Relaxed structures: CsAuF6

Films of CsAuF6 with (11-20) faces were cut to different thicknesses. Each has the bulk's composition, and bare surfaces. The in-plane lattice was held at the bulk's, and all atoms relaxed.

CsAuF6 (R-3), relaxed in r2SCAN:
{"group": "R-3", "cell": {"a": 7.866, "c": 7.973}, "sites": [["Au", "3b", 0, 0, 0.5], ["Cs", "3a", 0, 0, 0], ["F", "18f", 0.0499, 0.2165, 0.641]]}

CsAuF6 (R-3), relaxed in PBEsol:
{"group": "R-3", "cell": {"a": 7.961, "c": 7.984}, "sites": [["Au", "3b", 0, 0, 0.5], ["Cs", "3a", 0, 0, 0], ["F", "18f", 0.0618, 0.217, 0.6417]]}

The (11-20) surface of CsAuF6 (R-3), 4.0 Å film, relaxed in r2SCAN:
8
Lattice="5.2623 0.0237 0 -1.2681 6.8751 0 0 0 15.963" pbc="T T F"
F 0.538 6.005 6.502
F 4.145 0.493 6.921
F 1.859 1.706 7.533
Au 2.631 0.012 7.982
Cs -0.634 3.438 7.982
F 2.135 5.193 8.43
F -0.151 6.406 9.042
F 3.456 0.894 9.461

The (11-20) surface of CsAuF6 (R-3), 4.0 Å film, relaxed in PBEsol:
8
Lattice="5.3113 0 0 -1.311 6.9092 0 0 0 15.963" pbc="T T F"
F 0.429 6.046 6.542
F 4.052 0.596 6.82
F 1.787 1.679 7.666
Au 2.656 0 7.982
Cs -0.655 3.455 7.982
F 2.213 5.23 8.297
F -0.052 6.313 9.143
F 3.571 0.863 9.421

The (11-20) surface of CsAuF6 (R-3), 8.0 Å film, relaxed in r2SCAN:
16
Lattice="5.2623 0.0237 0 -1.2681 6.8751 0 0 0 19.9437" pbc="T T F"
F 0.513 6.045 6.52
F 4.157 0.428 6.963
F 1.903 1.711 7.555
Au 1.358 6.875 8.01
Cs 4.629 3.445 8.055
F 2.089 5.165 8.457
F -0.184 6.445 9.066
F 3.481 0.822 9.517
F 1.147 2.639 10.427
F 3.544 3.891 10.877
F 1.272 5.171 11.487
Cs -0.001 0.016 11.889
Au 2.002 3.462 11.934
F 2.725 1.75 12.388
F 0.472 3.033 12.98
F 2.848 4.291 13.423

The (11-20) surface of CsAuF6 (R-3), 8.0 Å film, relaxed in PBEsol:
16
Lattice="5.3113 0 0 -1.311 6.9092 0 0 0 19.9437" pbc="T T F"
F 0.401 6.109 6.489
F 4.097 0.496 6.823
F 1.875 1.71 7.611
Au 1.335 6.9 7.947
Cs -0.648 3.438 8.088
F 2.112 5.182 8.279
F -0.127 6.398 9.086
F 3.588 0.774 9.426
F 1.068 2.68 10.518
F 3.472 3.966 10.858
F 1.233 5.181 11.665
Cs 5.303 0.017 11.856
Au 2.01 3.464 11.997
F 2.781 1.744 12.333
F 0.559 2.959 13.12
F 2.943 4.255 13.455

The (11-20) surface of CsAuF6 (R-3), 8.0 Å film, relaxed in HSE06:
16
Lattice="5.4334 0.0084 0 -1.3302 7.0786 0 0 0 19.9437" pbc="T T F"
F 0.37 6.353 6.488
F 4.06 0.585 6.707
F 1.889 1.714 7.678
Au 2.711 0.018 7.897
Cs -0.651 3.542 8.069
F 2.205 5.402 8.112
F 0.021 6.533 9.105
F 3.731 0.756 9.326
F 1.037 2.792 10.618
F 3.417 4.093 10.838
F 1.233 5.225 11.832
Cs 4.089 7.085 11.874
Au 2.058 3.529 12.047
F 2.879 1.833 12.265
F 0.708 2.962 13.237
F 3.069 4.274 13.455

The (11-20) surface of CsAuF6 (R-3), 11.9 Å film, relaxed in r2SCAN:
24
Lattice="5.2623 0.0237 0 -1.2681 6.8751 0 0 0 23.9243" pbc="T T F"
F 0.487 6.061 6.552
F 4.133 0.446 6.985
F 1.883 1.721 7.601
Au 1.342 6.883 8.04
Cs 4.613 3.454 8.066
F 2.077 5.17 8.47
F -0.191 6.446 9.103
F 3.474 0.824 9.545
F 1.138 2.653 10.453
F 3.547 3.847 10.918
F 1.291 5.162 11.498
Cs 0 0 11.962
Au 1.997 3.449 11.962
F 2.704 1.737 12.426
F 0.448 3.052 13.006
F 2.856 4.246 13.471
F 0.52 6.075 14.38
F 4.186 0.453 14.821
F 1.917 1.728 15.454
Au 2.652 0.016 15.884
Cs -0.619 3.445 15.858
F 2.112 5.177 16.323
F -0.139 6.453 16.939
F 3.508 0.838 17.373

The (11-20) surface of CsAuF6 (R-3), 11.9 Å film, relaxed in PBEsol:
24
Lattice="5.3113 0 0 -1.311 6.9092 0 0 0 23.9243" pbc="T T F"
F 0.39 6.11 6.511
F 4.088 0.5 6.825
F 1.873 1.709 7.638
Cs 4.657 3.439 8.044
Au 1.337 6.898 7.963
F 2.118 5.179 8.28
F -0.113 6.391 9.113
F 3.604 0.77 9.433
F 1.061 2.696 10.48
F 3.491 3.9 10.852
F 1.273 5.184 11.596
Cs 0 0 11.962
Au 2 3.455 11.962
F 2.727 1.725 12.328
F 0.509 3.009 13.072
F 2.939 4.214 13.444
F 0.396 6.139 14.491
F 4.113 0.518 14.811
F 1.883 1.73 15.645
Cs -0.657 3.47 15.881
Au 2.663 0.011 15.961
F 2.127 5.201 16.286
F -0.087 6.41 17.099
F 3.61 0.8 17.414

The (11-20) surface of CsAuF6 (R-3), 11.9 Å film, relaxed in HSE06:
24
Lattice="5.4334 0.0084 0 -1.3302 7.0786 0 0 0 23.9243" pbc="T T F"
F 0.402 6.305 6.471
F 4.09 0.538 6.728
F 1.895 1.694 7.615
Au 1.374 7.079 7.894
Cs 4.767 3.539 7.985
F 2.188 5.385 8.165
F -0.021 6.545 9.073
F 3.686 0.766 9.333
F 1.074 2.83 10.504
F 3.496 4.004 10.824
F 1.319 5.265 11.662
Cs 0 0 11.962
Au 2.052 3.544 11.962
F 2.784 1.822 12.262
F 0.608 3.083 13.1
F 3.029 4.257 13.42
F 0.417 6.321 14.591
F 4.125 0.542 14.852
F 1.915 1.702 15.759
Cs -0.664 3.548 15.939
Au 2.729 0.008 16.031
F 2.208 5.393 16.309
F 0.014 6.549 17.196
F 3.701 0.782 17.453
